Relaxed point defects in Ca6Si2O (P21/c)

Each is one defect in a periodic cell, named by the atoms that it adds and removes. Nearby atoms may have rearranged, and its site needn't be the most stable one. Unless it was free, the lattice is the bulk crystal's, which may come from another functional.

One interstitial Cl atom (Ca36ClO6Si12, charge +1), relaxed in r2SCAN:
55
Lattice="6.7694 6.8818 -0.0024 6.7825 0 9.6078 6.7563 -6.8818 -9.6127" pbc="T T T"
Si 6.818 -3.762 -7.199
Si 10.074 -0.318 -7.224
Ca 13.032 0.053 -7.237
Ca 10.674 -3.339 -6.993
Ca 8.211 -2.054 -5.163
Ca 8.787 1.47 -5.161
Ca 8.77 -5.409 -5.138
O 10.165 -3.451 -4.758
O 10.147 3.439 -4.81
Ca 12.073 2.041 -4.461
Ca 12.097 -4.859 -4.403
Ca 11.509 -1.471 -4.381
Ca 9.688 3.336 -2.459
Ca 9.691 -3.557 -2.429
Si 6.726 -3.181 -2.428
Si 13.476 -3.14 -2.386
Ca 7.264 -0.156 -2.381
Ca 13.98 -0.074 -2.359
Si 10.204 0.309 -2.397
Si 16.955 0.272 -2.417
Ca 4.838 -1.403 -0.366
Ca 11.553 -1.359 -0.352
Ca 18.437 -1.266 -0.424
Ca 5.556 1.884 -0.406
Ca 12.176 1.99 -0.36
Ca 12.189 -4.866 -0.324
O 6.806 -0.031 -0.02
O 13.502 0.025 0.011
Cl 3.385 3.438 -0.002
O 6.768 6.88 -0.003
Ca 8.753 1.354 0.343
Ca 8.116 4.862 0.315
Ca 8.131 -1.996 0.352
Ca 14.752 -1.89 0.397
Ca 1.87 1.262 0.415
Ca 15.467 1.397 0.359
Ca 10.617 -3.341 2.45
Si 3.352 -0.278 2.406
Si 10.102 -0.313 2.389
Ca 6.328 0.069 2.35
Ca 13.043 0.149 2.372
Si 6.832 3.135 2.378
Si 13.58 3.176 2.42
Ca 10.616 3.55 2.418
Ca 8.798 1.465 4.374
Ca 8.211 4.854 4.394
Ca 8.234 -2.046 4.452
O 10.143 3.445 4.747
Ca 11.538 5.403 5.127
Ca 11.519 -1.476 5.152
Ca 12.097 2.048 5.154
Ca 9.635 3.335 6.983
Ca 7.274 -0.058 7.228
Si 10.234 0.314 7.215
Si 13.486 3.757 7.189

One interstitial Cl atom (Ca36ClO6Si12, atomic moments summing to 0.4 μB), loosely relaxed in r2SCAN:
55
Lattice="6.7694 6.8818 -0.0024 6.7825 0 9.6078 6.7563 -6.8818 -9.6127" pbc="T T T"
Cl 8.325 -4.204 -7.26
Ca 13.187 0.189 -7.266
Ca 10.887 -3.293 -7.173
Si 10.164 -0.215 -7.236
Ca 8.164 -2.135 -5.311
Ca 9.093 -5.561 -5.038
Ca 8.767 1.383 -4.998
O 10.293 -3.442 -4.847
Ca 12.005 2.123 -4.552
Ca 11.499 -1.42 -4.483
Ca 12.224 -4.792 -4.447
Ca 9.759 -3.449 -2.511
Si 6.761 -3.225 -2.528
Si 13.536 -3.138 -2.369
Ca 7.175 -0.21 -2.409
Ca 13.972 -0.086 -2.415
Si 10.193 0.254 -2.389
Si 17.051 0.31 -2.425
Ca 9.679 3.383 -2.437
Ca 12.196 1.96 -0.456
Ca 18.399 -1.327 -0.355
Ca 5.538 1.966 -0.372
Ca 12.145 -4.806 -0.283
Ca 4.852 -1.437 -0.334
Ca 11.614 -1.403 -0.235
O 6.79 -0.046 -0.051
O 13.58 0.075 -0.089
O 13.588 -6.755 0.047
Ca 15.5 1.346 0.148
Ca 8.13 -1.988 0.223
Ca 2.196 1.219 0.184
Ca 8.762 1.315 0.306
Ca 14.846 -1.976 0.41
Ca 8.143 4.881 0.353
Ca 6.385 -0.013 2.335
Ca 13.127 0.262 2.313
Si 12.634 -2.648 2.356
Si 3.388 -0.461 2.363
Si 10.071 -0.342 2.38
Si 6.995 3.058 2.395
Si 13.587 3.267 2.396
Ca 10.604 3.418 2.423
Ca 10.047 -3.523 2.451
Ca 8.269 4.787 4.413
Ca 8.861 1.421 4.47
Ca 8.183 -2.024 4.58
O 10.19 3.405 4.815
O 16.786 3.395 4.855
Ca 11.507 -1.502 4.954
Ca 11.558 5.375 5.094
Ca 12.103 2.042 5.194
Si 10.238 0.228 7.18
Ca 9.764 3.386 7.163
Si 13.459 3.8 7.205
Ca 7.183 -0.013 7.278

One interstitial Na atom (Ca36NaO6Si12, charge +1), relaxed in r2SCAN:
55
Lattice="6.7694 6.8818 -0.0024 6.7825 0 9.6078 6.7563 -6.8818 -9.6127" pbc="T T T"
Ca 13.363 0.532 -7.295
Si 6.789 -3.473 -7.226
Na 12.104 -2.078 -7.237
Si 10.191 -0.079 -7.23
Ca 9.972 -3.887 -7.149
Ca 8.234 -1.99 -5.089
Ca 8.747 1.508 -5.13
Ca 8.733 -5.425 -4.786
O 10.133 -3.455 -4.823
Ca 12.115 -4.814 -4.569
Ca 12.009 2.029 -4.462
Ca 11.456 -1.414 -4.405
Si 6.769 -3.224 -2.454
Ca 9.682 3.376 -2.458
Ca 9.781 -3.463 -2.427
Si 13.514 -3.201 -2.441
Ca 7.159 -0.071 -2.374
Si 10.178 0.255 -2.364
Si 16.917 0.265 -2.404
Ca 13.903 -0.151 -2.326
Ca 18.374 -1.313 -0.458
Ca 12.153 -4.898 -0.377
Ca 4.849 -1.398 -0.383
Ca 5.472 2.006 -0.256
Ca 12.169 1.975 -0.341
Ca 11.633 -1.413 -0.242
O 6.76 -0.03 -0.033
O 13.553 0.01 -0.005
Ca 1.961 1.349 -0.011
Ca 8.147 -1.962 0.28
Ca 14.991 -1.886 0.301
Ca 8.746 1.331 0.31
Ca 15.443 1.453 0.274
Ca 8.14 4.915 0.296
Ca 6.364 -0.025 2.334
Ca 13.129 0.08 2.349
Ca 10.541 -3.406 2.426
Si 10.139 -0.323 2.38
Si 3.247 -0.126 2.401
Si 7.132 2.897 2.384
Si 13.55 3.227 2.375
Ca 10.54 3.525 2.413
Ca 8.233 -2.042 4.444
Ca 8.218 4.813 4.443
Ca 8.844 1.434 4.461
O 16.907 3.434 4.803
O 10.177 3.463 4.778
Ca 11.536 -1.498 5.055
Ca 12.099 2.059 5.092
Ca 11.509 5.424 5.08
Ca 9.792 3.389 7.104
Ca 7.185 -0.1 7.159
Si 10.217 0.25 7.154
Si 13.466 3.726 7.181
O 6.796 0.041 9.558

One interstitial Na atom (Ca36NaO6Si12, charge -1), relaxed in r2SCAN:
55
Lattice="6.7694 6.8818 -0.0024 6.7825 0 9.6078 6.7563 -6.8818 -9.6127" pbc="T T T"
Ca 13.365 0.545 -7.285
Ca 9.906 -3.82 -7.223
Na 12.176 -2.137 -7.17
Si 10.251 -0.063 -7.233
Ca 8.204 -2.029 -5.053
Ca 8.794 1.487 -5.119
Ca 8.807 -5.47 -4.843
O 10.129 -3.422 -4.83
Ca 12.132 -4.748 -4.631
Ca 12.05 2.069 -4.465
Ca 11.43 -1.385 -4.433
Si 13.529 -3.172 -2.466
Ca 9.711 3.415 -2.453
Ca 9.794 -3.474 -2.442
Si 6.774 -3.182 -2.415
Ca 7.145 -0.051 -2.374
Ca 13.906 -0.12 -2.368
Si 10.191 0.285 -2.382
Si 16.959 0.275 -2.419
Ca 12.237 -4.846 -0.36
Ca 4.847 -1.363 -0.375
Ca 18.366 -1.277 -0.399
Ca 11.631 -1.387 -0.267
Ca 12.209 2.003 -0.321
Ca 5.535 2.057 -0.21
O 6.797 -0.026 -0.037
O 13.575 0.016 -0.02
Ca 2.038 1.269 -0.029
Ca 14.947 -1.93 0.215
Ca 8.135 -1.976 0.256
Ca 8.795 1.304 0.272
Ca 15.483 1.418 0.256
Ca 8.129 4.897 0.272
Ca 6.398 0.012 2.332
Ca 13.168 0.059 2.344
Si 7.263 2.874 2.313
Ca 10.537 -3.41 2.413
Si 13.561 -3.443 2.369
Si 10.184 -0.314 2.374
Si 3.307 -0.103 2.389
Si 13.58 3.216 2.364
Ca 10.523 3.536 2.403
Ca 8.232 -2.056 4.466
Ca 8.874 1.424 4.465
Ca 8.194 4.778 4.459
O 10.145 -3.432 4.806
O 10.203 3.467 4.787
Ca 11.537 -1.484 5.022
Ca 12.122 2.083 5.074
Ca 11.496 5.449 5.052
Si 10.239 0.236 7.095
Ca 9.812 3.384 7.124
Ca 7.152 -0.084 7.154
Si 13.489 3.738 7.178
O 6.819 0.045 9.556

One interstitial Na atom (Ca36NaO6Si12, charge -3), relaxed in r2SCAN:
55
Lattice="6.7694 6.8818 -0.0024 6.7825 0 9.6078 6.7563 -6.8818 -9.6127" pbc="T T T"
Ca 13.278 0.58 -7.258
Ca 9.827 -3.645 -7.236
Na 12.278 -2.187 -7.157
Si 10.147 -0.247 -7.243
Ca 8.858 1.439 -5.115
Ca 8.139 -2.09 -4.997
Ca 8.9 -5.533 -4.921
O 10.136 -3.425 -4.829
Ca 12.153 -4.713 -4.678
Ca 11.378 -1.358 -4.457
Ca 12.124 2.168 -4.484
Ca 9.756 -3.522 -2.452
Si 13.541 -3.15 -2.505
Si 6.688 -3.093 -2.384
Ca 13.935 -0.105 -2.429
Ca 7.103 0.001 -2.375
Si 10.163 0.304 -2.387
Si 17.002 0.313 -2.405
Ca 9.749 3.42 -2.438
Ca 12.259 -4.801 -0.393
Ca 18.33 -1.252 -0.365
Ca 4.836 -1.337 -0.34
Ca 11.604 -1.345 -0.314
Ca 12.252 2.012 -0.313
O 13.551 0.037 -0.059
Ca 5.544 2.064 -0.111
O 13.57 -6.827 -0.022
O 6.792 -0.015 -0.027
Ca 2.044 1.244 0.015
Ca 14.86 -1.973 0.142
Ca 8.104 -1.996 0.196
Ca 8.809 1.298 0.26
Ca 15.524 1.355 0.271
Ca 8.108 4.899 0.306
Ca 13.198 -0.001 2.339
Si 7.342 2.808 2.343
Si 13.496 -3.421 2.363
Ca 10.511 -3.337 2.377
Si 10.17 -0.309 2.37
Si 3.384 -0.112 2.366
Ca 6.49 -0.033 2.354
Si 13.602 3.188 2.357
Ca 10.531 3.504 2.398
Ca 8.206 4.762 4.448
Ca 8.217 -2.109 4.501
Ca 8.906 1.402 4.51
O 16.901 3.438 4.796
O 10.238 3.469 4.794
Ca 11.492 -1.442 5.015
Ca 12.156 2.113 5.04
Ca 11.475 5.475 5.052
Si 10.214 0.235 7.123
Ca 9.851 3.357 7.146
Ca 7.122 -0.087 7.167
Si 13.494 3.714 7.212

One interstitial Na atom (Ca36NaO6Si12, atomic moments summing to 0.3 μB), relaxed in r2SCAN:
55
Lattice="6.7694 6.8818 -0.0024 6.7825 0 9.6078 6.7563 -6.8818 -9.6127" pbc="T T T"
Ca 13.344 0.516 -7.268
Ca 9.937 -3.866 -7.175
Si 6.772 -3.465 -7.214
Na 12.128 -2.136 -7.215
Si 10.186 -0.095 -7.234
Ca 8.217 -1.999 -5.078
Ca 8.762 1.499 -5.123
Ca 8.756 -5.451 -4.802
O 10.114 -3.442 -4.827
Ca 12.121 -4.76 -4.603
Ca 11.455 -1.403 -4.424
Ca 12.027 2.039 -4.442
Ca 9.684 3.388 -2.453
Ca 9.78 -3.462 -2.436
Si 6.756 -3.184 -2.427
Si 13.508 -3.189 -2.45
Ca 7.144 -0.062 -2.368
Si 10.171 0.262 -2.362
Si 16.949 0.28 -2.391
Ca 13.91 -0.148 -2.343
Ca 12.191 -4.876 -0.367
Ca 4.843 -1.386 -0.38
Ca 18.371 -1.312 -0.426
Ca 11.635 -1.413 -0.255
Ca 12.18 1.986 -0.339
Ca 5.503 2.041 -0.222
O 6.767 -0.031 -0.032
O 13.553 0.014 -0.014
Ca 1.982 1.316 -0.007
Ca 8.131 -1.972 0.273
Ca 14.972 -1.911 0.277
Ca 8.763 1.314 0.297
Ca 15.453 1.437 0.268
Ca 8.12 4.894 0.302
Ca 6.368 -0.004 2.333
Ca 13.14 0.072 2.342
Si 7.2 2.857 2.338
Ca 10.541 -3.41 2.429
Si 10.153 -0.329 2.378
Si 3.255 -0.13 2.397
Si 13.547 3.221 2.381
Ca 10.514 3.528 2.42
Ca 8.166 4.787 4.437
Ca 8.231 -2.044 4.45
Ca 8.848 1.43 4.462
O 16.907 3.437 4.808
O 10.17 3.467 4.791
Ca 11.537 -1.497 5.045
Ca 12.091 2.067 5.091
Ca 11.482 5.439 5.077
Si 10.223 0.243 7.139
Ca 9.775 3.382 7.12
Ca 7.164 -0.089 7.166
Si 13.468 3.734 7.164
O 6.796 0.037 9.572

One interstitial Cu atom (Ca36CuO6Si12, charge +1), relaxed in r2SCAN:
55
Lattice="6.7694 6.8818 -0.0024 6.7825 0 9.6078 6.7563 -6.8818 -9.6127" pbc="T T T"
Ca 13.341 0.489 -7.302
Si 6.788 -3.481 -7.22
Cu 12.253 -2.003 -7.2
Si 10.374 -0.375 -7.217
Ca 10.158 -3.707 -7.15
Ca 8.827 1.435 -5.189
Ca 8.209 -2.043 -5.048
Ca 8.771 -5.453 -4.877
O 10.081 -3.498 -4.752
Ca 12.062 -4.811 -4.497
Ca 11.494 -1.477 -4.474
Ca 12.048 2.041 -4.448
Si 13.521 -3.18 -2.465
Ca 9.672 3.329 -2.456
Ca 9.708 -3.497 -2.405
Si 6.707 -3.168 -2.421
Ca 7.182 -0.04 -2.369
Si 10.186 0.256 -2.394
Si 16.926 0.254 -2.371
Ca 13.922 -0.117 -2.341
Ca 12.185 -4.897 -0.417
Ca 4.825 -1.375 -0.422
Ca 11.607 -1.402 -0.322
Ca 18.398 -1.367 -0.348
Ca 5.414 1.997 -0.322
Ca 12.196 1.971 -0.324
O 6.751 0 -0.017
O 13.559 -0.015 0.001
Ca 1.977 1.378 0.041
Ca 14.938 -1.956 0.236
Ca 8.117 -1.98 0.299
Ca 15.514 1.346 0.349
Ca 8.707 1.375 0.324
Ca 8.096 4.952 0.342
Ca 6.322 0.024 2.332
Ca 13.064 -0.01 2.343
Ca 10.59 -3.32 2.426
Si 10.079 -0.283 2.379
Si 3.275 -0.16 2.383
Si 6.822 3.047 2.393
Si 13.624 3.114 2.388
Ca 10.63 3.562 2.413
Ca 8.229 -2.065 4.443
Ca 8.176 4.845 4.4
Ca 8.815 1.481 4.467
O 10.165 3.478 4.738
O 16.914 3.419 4.79
Ca 11.519 -1.496 5.116
Ca 12.117 2.051 5.089
Ca 11.49 5.438 5.112
Si 10.229 0.308 7.138
Ca 9.785 3.426 7.085
Ca 7.203 -0.114 7.179
Si 13.477 3.724 7.183
O 6.836 0.086 9.514

One interstitial Cu atom (Ca36CuO6Si12, charge -1, atomic moments summing to 0.7 μB), relaxed in r2SCAN:
55
Lattice="6.7694 6.8818 -0.0024 6.7825 0 9.6078 6.7563 -6.8818 -9.6127" pbc="T T T"
Ca 13.112 0.164 -7.298
Si 6.786 -3.634 -7.22
Ca 10.518 -3.04 -7.168
Si 10.142 -0.1 -7.22
Ca 8.9 -5.408 -5.285
Ca 8.178 -2.026 -5.084
Ca 8.786 1.487 -5.087
O 3.385 -3.439 -4.809
O 10.122 -3.287 -4.784
Ca 12.084 -4.807 -4.543
Ca 12.089 2.055 -4.532
Ca 11.506 -1.422 -4.433
Ca 9.736 -3.553 -2.509
Si 6.725 -3.184 -2.468
Si 13.5 -3.136 -2.473
Ca 14.064 -0.076 -2.455
Si 17.026 0.321 -2.459
Ca 7.125 -0.076 -2.382
Si 10.168 0.28 -2.402
Ca 9.794 3.39 -2.428
Ca 12.229 -4.89 -0.38
Ca 11.636 -1.387 -0.38
Ca 18.358 -1.346 -0.428
Ca 12.224 1.955 -0.408
Ca 5.428 1.962 -0.295
Ca 4.791 -1.366 -0.227
O 6.85 -0.095 -0.068
O 13.573 0.001 -0.065
Ca 8.167 -2.034 0.134
Ca 14.863 -2.002 0.228
Ca 8.722 1.348 0.226
Ca 15.505 1.376 0.265
Ca 2.053 1.33 0.375
Ca 8.037 4.803 0.354
Si 3.107 -0.685 2.34
Ca 6.69 -0.197 2.322
Ca 13.16 0.08 2.318
Ca 10.531 -3.371 2.404
Si 10.136 -0.266 2.35
Cu 4.411 1.2 2.363
Si 6.645 2.899 2.385
Si 13.636 3.21 2.351
Ca 10.607 3.307 2.409
Ca 8.155 4.69 4.355
Ca 8.821 1.395 4.517
Ca 8.225 -2.126 4.557
O 10.162 3.363 4.785
Ca 11.428 5.464 4.967
Ca 11.517 -1.474 5.059
Ca 12.104 2.054 5.146
Ca 9.739 3.337 7.128
Ca 7.226 -0.133 7.243
Si 10.243 0.248 7.195
Si 13.561 3.648 7.186
O 13.538 6.878 9.578

One interstitial Cu atom (Ca36CuO6Si12, charge -3), relaxed in r2SCAN:
55
Lattice="6.7694 6.8818 -0.0024 6.7825 0 9.6078 6.7563 -6.8818 -9.6127" pbc="T T T"
Ca 12.938 0.317 -7.284
Si 6.761 -3.58 -7.228
Ca 10.292 -3.294 -7.222
Ca 8.798 -5.439 -5.138
Ca 8.148 -2.017 -5.082
Ca 8.767 1.48 -5.113
O 10.051 -3.45 -4.821
O 10.128 3.453 -4.786
Ca 12.179 -4.69 -4.738
Ca 11.438 -1.413 -4.647
Ca 12.056 2.111 -4.404
Ca 9.74 -3.543 -2.522
Si 13.499 -3.129 -2.505
Si 6.69 -3.095 -2.414
Ca 13.932 -0.098 -2.431
Si 10.166 0.285 -2.431
Si 16.931 0.301 -2.373
Ca 9.68 3.397 -2.405
Ca 7.091 0.014 -2.336
Ca 12.216 -4.808 -0.454
Ca 11.591 -1.362 -0.353
Ca 4.798 -1.329 -0.313
Ca 12.206 2.016 -0.345
Ca 18.327 -1.289 -0.228
O 13.521 -6.719 -0.095
O 13.49 0.047 -0.073
Ca 5.561 2.12 -0.057
O 6.794 -0.058 -0.013
Ca 8.113 -2.015 0.216
Ca 14.864 -1.929 0.231
Ca 1.966 1.349 0.254
Ca 8.806 1.252 0.305
Ca 15.463 1.399 0.289
Ca 7.97 4.887 0.399
Ca 13.156 0.063 2.324
Ca 10.563 -3.349 2.433
Si 10.173 -0.394 2.388
Si 16.568 -0.262 2.388
Si 3.381 -0.234 2.383
Ca 6.471 -0.112 2.368
Si 7.384 2.609 2.433
Si 13.567 3.214 2.368
Ca 10.492 3.51 2.432
Cu 6.02 4.405 2.389
Ca 8.089 4.766 4.387
Ca 8.206 -2.096 4.504
Ca 8.93 1.372 4.542
O 10.22 3.453 4.826
Ca 11.493 -1.453 5.092
Ca 12.127 2.121 5.101
Ca 11.427 5.465 5.114
Ca 7.14 -0.061 7.216
Si 10.213 0.275 7.196
Ca 9.788 3.364 7.176
Si 13.49 3.71 7.198

One interstitial Cu atom (Ca36CuO6Si12, charge -2, atomic moments summing to 0.3 μB), relaxed in r2SCAN:
55
Lattice="6.7694 6.8818 -0.0024 6.7825 0 9.6078 6.7563 -6.8818 -9.6127" pbc="T T T"
Ca 12.933 0.369 -7.301
Si 6.771 -3.557 -7.227
Ca 10.288 -3.317 -7.203
Cu 12.793 -2.444 -7.201
Ca 8.781 -5.432 -5.13
Ca 8.16 -1.997 -5.087
Ca 8.772 1.482 -5.123
O 10.071 -3.447 -4.834
Ca 12.158 -4.747 -4.704
Ca 11.453 -1.406 -4.645
Ca 12.05 2.109 -4.411
Ca 9.744 -3.526 -2.527
Si 13.496 -3.133 -2.509
Si 6.705 -3.124 -2.424
Ca 13.93 -0.086 -2.42
Si 10.165 0.282 -2.427
Si 16.927 0.295 -2.382
Ca 9.674 3.395 -2.411
Ca 7.106 0.001 -2.347
Ca 12.193 -4.818 -0.469
Ca 11.597 -1.369 -0.356
Ca 4.811 -1.356 -0.325
Ca 12.2 2.008 -0.338
Ca 18.338 -1.31 -0.234
O 13.509 -6.718 -0.082
O 13.499 0.042 -0.067
Ca 5.524 2.068 -0.078
O 6.786 -0.06 -0.022
Ca 8.127 -2.009 0.21
Ca 14.877 -1.916 0.235
Ca 1.949 1.371 0.248
Ca 8.785 1.275 0.303
Ca 15.458 1.412 0.292
Ca 8.006 4.91 0.417
Ca 13.153 0.07 2.327
Ca 10.562 -3.339 2.43
Si 10.169 -0.369 2.38
Si 16.612 -0.259 2.381
Si 3.38 -0.226 2.373
Ca 6.465 -0.144 2.359
Si 7.323 2.606 2.436
Si 13.575 3.226 2.376
Ca 10.519 3.499 2.436
Ca 8.119 4.797 4.385
Ca 8.215 -2.088 4.512
Ca 8.909 1.376 4.535
O 10.21 3.447 4.817
O 16.912 3.455 4.82
Ca 11.496 -1.447 5.095
Ca 12.12 2.101 5.109
Ca 11.441 5.451 5.118
Ca 7.149 -0.086 7.23
Si 10.191 0.262 7.209
Ca 9.789 3.373 7.162
Si 13.468 3.701 7.221

One interstitial Cu atom (Ca72CuO12Si24, atomic moments summing to 0.3 μB), relaxed in r2SCAN:
109
Lattice="-6.7825 6.8818 -9.6078 -6.7825 -6.8818 -9.6078 -13.5257 6.8818 9.6151" pbc="T T T"
Ca -13.927 0.141 -16.864
Ca -11.593 1.414 -14.554
O -10.237 3.35 -14.361
Ca -15.024 2.05 -14.072
Ca -10.663 -3.542 -12.052
Ca -17.354 3.414 -12.084
Si -20.344 3.775 -12.067
Si -10.13 0.242 -11.963
Ca -10.563 3.353 -12.019
Si -13.583 3.723 -12.015
Ca -13.141 -0.114 -11.928
Ca -8.679 -1.422 -9.955
Ca -22.23 5.49 -9.992
Ca -8.158 -4.924 -9.946
Ca -8.104 1.945 -9.915
Ca -14.886 1.99 -9.939
Ca -15.449 5.486 -9.933
Ca -8.711 5.505 -9.949
O -13.553 0.013 -9.588
Ca -18.306 1.447 -9.412
Ca -12.175 -1.942 -9.266
Ca -11.606 1.403 -9.259
Ca -12.158 4.936 -9.261
Ca -18.898 4.978 -9.346
Ca -20.762 6.789 -7.254
Si -6.702 -3.691 -7.205
Ca -9.705 -3.35 -7.162
Si -10.214 -0.269 -7.203
Si -17.005 -0.194 -7.209
Ca -7.248 0.029 -7.246
Ca -13.999 0.126 -7.242
Si -6.646 3.074 -7.199
Si -13.497 3.198 -7.202
Si -20.31 3.46 -7.216
Ca -16.521 3.526 -7.159
Ca -9.646 3.536 -7.16
Si -16.96 6.623 -7.211
Si -10.166 6.631 -7.2
Si -23.817 6.675 -7.178
Ca -13.983 6.987 -7.245
Ca -12.09 -2.013 -5.156
Ca -4.671 1.409 -5.188
Ca -12.049 4.852 -5.17
Ca -18.311 8.375 -5.17
Ca -5.312 -2.078 -5.097
Ca -11.493 1.499 -5.144
Ca -5.333 4.797 -5.129
Ca -18.822 4.879 -5.082
Ca -11.533 8.393 -5.129
Ca -18.232 1.508 -5.004
O -10.152 -3.415 -4.813
O -3.39 3.438 -4.795
O -16.894 3.471 -4.781
O -10.129 3.453 -4.806
Ca -15.587 -1.455 -4.464
Ca -8.779 -1.466 -4.477
Ca -14.958 2.082 -4.462
Ca -15.526 5.428 -4.497
Ca -8.78 5.425 -4.47
Ca -21.781 8.902 -4.485
Ca -15.013 8.947 -4.456
Ca -8.198 2.049 -4.446
Ca -21.757 2.08 -4.411
Ca -22.325 5.397 -4.426
Ca -17.464 10.246 -2.488
Ca -13.093 -0.03 -2.372
Si -16.859 0.312 -2.396
Si -10.086 0.275 -2.393
Si -3.316 0.278 -2.413
Ca -17.281 3.424 -2.412
Ca -10.603 3.377 -2.425
Si -20.309 3.711 -2.365
Si -13.597 3.724 -2.358
Si -6.861 3.729 -2.371
Ca -13.053 6.772 -2.374
Si -16.859 7.165 -2.413
Si -10.052 7.206 -2.423
Si -20.426 10.598 -2.412
Ca -6.301 -0.081 -2.349
Ca -19.837 6.817 -2.335
Ca -14.891 8.919 -0.459
Ca -14.904 1.966 -0.264
Ca -8.147 1.955 -0.318
Ca -15.422 5.55 -0.285
Ca -8.724 5.511 -0.318
O -13.472 7.054 -0.072
O -13.534 0.001 -0.025
O -6.749 0.006 0.009
O -20.265 6.865 0.026
Ca -18.397 1.35 0.193
Ca -18.913 4.899 0.322
Ca -18.959 11.76 0.329
Ca -11.632 1.428 0.372
Ca -4.838 1.411 0.354
Ca -18.291 8.201 0.417
Ca -12.254 4.992 0.476
Ca -13.826 7.444 2.306
Si -13.493 2.913 2.443
Si -6.69 3.175 2.401
Ca -9.665 3.542 2.45
Cu -14.684 4.871 2.426
Si -16.732 6.417 2.418
Ca -16.804 3.161 2.477
Ca -16.488 10.506 2.456
Ca -12.137 4.876 4.32
O -10.167 3.472 4.782
Ca -15.547 5.379 5.103
Ca -13.101 6.752 7.224
O -13.526 6.867 9.59

One interstitial C atom (CCa36O6Si12, charge +2, atomic moments summing to 0.6 μB), loosely relaxed in r2SCAN:
55
Lattice="6.7694 6.8818 -0.0024 6.7825 0 9.6078 6.7563 -6.8818 -9.6127" pbc="T T T"
Ca 13.015 0.042 -7.315
Si 6.822 -3.786 -7.207
Ca 10.786 -3.35 -7.19
Si 10.067 -0.326 -7.242
Ca 8.96 -5.389 -5.411
Ca 8.224 -2.068 -5.204
Ca 8.825 1.489 -5.171
O 10.196 -3.431 -4.833
Ca 12.11 2.122 -4.483
Ca 12.154 -4.785 -4.43
Ca 11.469 -1.478 -4.431
Ca 9.617 -3.61 -2.493
Si 16.956 0.27 -2.547
Ca 9.706 3.421 -2.501
Si 6.661 -3.135 -2.371
Si 13.512 -3.07 -2.417
Ca 7.253 -0.056 -2.35
Si 10.275 0.399 -2.434
Ca 14.008 -0.019 -2.337
Ca 18.334 -1.291 -0.453
Ca 12.218 -4.853 -0.367
Ca 11.576 -1.345 -0.387
Ca 4.84 -1.303 -0.273
Ca 12.204 1.962 -0.331
Ca 5.389 1.937 -0.184
O 6.804 0.002 0.002
O 13.556 0.025 -0.004
O 20.244 0.002 -0.033
Ca 8.666 1.372 0.34
Ca 8.025 4.899 0.306
Ca 8.095 -1.97 0.357
Ca 14.842 -1.934 0.361
Ca 1.952 1.375 0.425
Ca 15.489 1.418 0.369
C 3.968 1.065 1.817
Si 3.2 -0.545 2.337
Ca 10.644 -3.282 2.428
Si 10.162 -0.218 2.367
Ca 6.223 0.145 2.371
Ca 13.114 0.13 2.361
Si 6.999 3.183 2.449
Si 13.572 3.177 2.418
Ca 10.594 3.382 2.505
Ca 8.253 -2.018 4.393
Ca 8.799 1.456 4.472
Ca 8.292 4.84 4.507
O 10.182 -3.393 4.781
O 10.192 3.408 4.84
Ca 11.547 -1.43 5.149
Ca 11.613 5.321 5.148
Ca 12.126 2.021 5.189
Ca 9.724 3.316 7.133
Ca 7.262 -0.086 7.261
Si 10.213 0.283 7.251
Si 13.489 3.703 7.271

One interstitial C atom (CCa36O6Si12, charge +4), loosely relaxed in r2SCAN:
55
Lattice="6.7694 6.8818 -0.0024 6.7825 0 9.6078 6.7563 -6.8818 -9.6127" pbc="T T T"
Ca 13.279 -0.029 -7.306
Si 6.833 -3.871 -7.193
Si 10.366 -0.298 -7.237
Ca 10.657 -3.448 -7.142
Ca 8.813 -5.39 -5.15
Ca 8.181 -2.053 -5.237
O 10.159 -3.425 -4.829
Ca 12.085 2.033 -4.495
Ca 12.084 -4.818 -4.404
Ca 11.547 -1.54 -4.394
Ca 9.618 -3.538 -2.484
Si 6.647 -3.082 -2.473
Si 10.14 0.26 -2.51
Ca 9.631 3.243 -2.535
Si 13.464 -3.162 -2.363
Si 17.007 0.321 -2.406
Ca 7.196 -0.077 -2.334
Ca 14.068 -0.108 -2.348
Ca 11.586 -1.336 -0.478
Ca 12.191 2.005 -0.451
Ca 4.823 -1.366 -0.376
Ca 18.454 -1.39 -0.447
Ca 5.448 1.972 -0.365
Ca 12.194 -4.956 -0.316
O 13.429 0.043 -0.099
O 6.757 0.003 -0.004
Ca 8.155 4.91 0.226
Ca 1.919 1.411 0.3
Ca 8.7 1.365 0.348
Ca 8.066 -1.964 0.352
Ca 14.812 -1.899 0.498
Ca 15.374 1.285 0.476
Ca 6.297 0.112 2.343
Ca 12.934 0.141 2.293
Si 3.288 -0.277 2.385
Si 9.985 -0.333 2.402
Si 6.868 3.2 2.356
Si 13.521 3.157 2.373
Ca 10.569 3.553 2.438
Ca 10.697 -3.247 2.46
C 15.347 -0.328 2.494
Ca 15.545 1.436 4.32
Ca 8.185 -2.108 4.402
Ca 8.82 1.475 4.464
Ca 8.226 4.797 4.463
O 16.919 3.416 4.749
O 10.137 3.466 4.807
Ca 11.479 5.436 5.113
Ca 11.422 -1.493 5.203
Ca 12.051 2.133 5.172
Ca 7.275 -0.061 7.216
Si 10.265 0.382 7.208
Ca 9.672 3.425 7.156
Si 13.474 3.751 7.175
O 6.829 -0.014 9.546
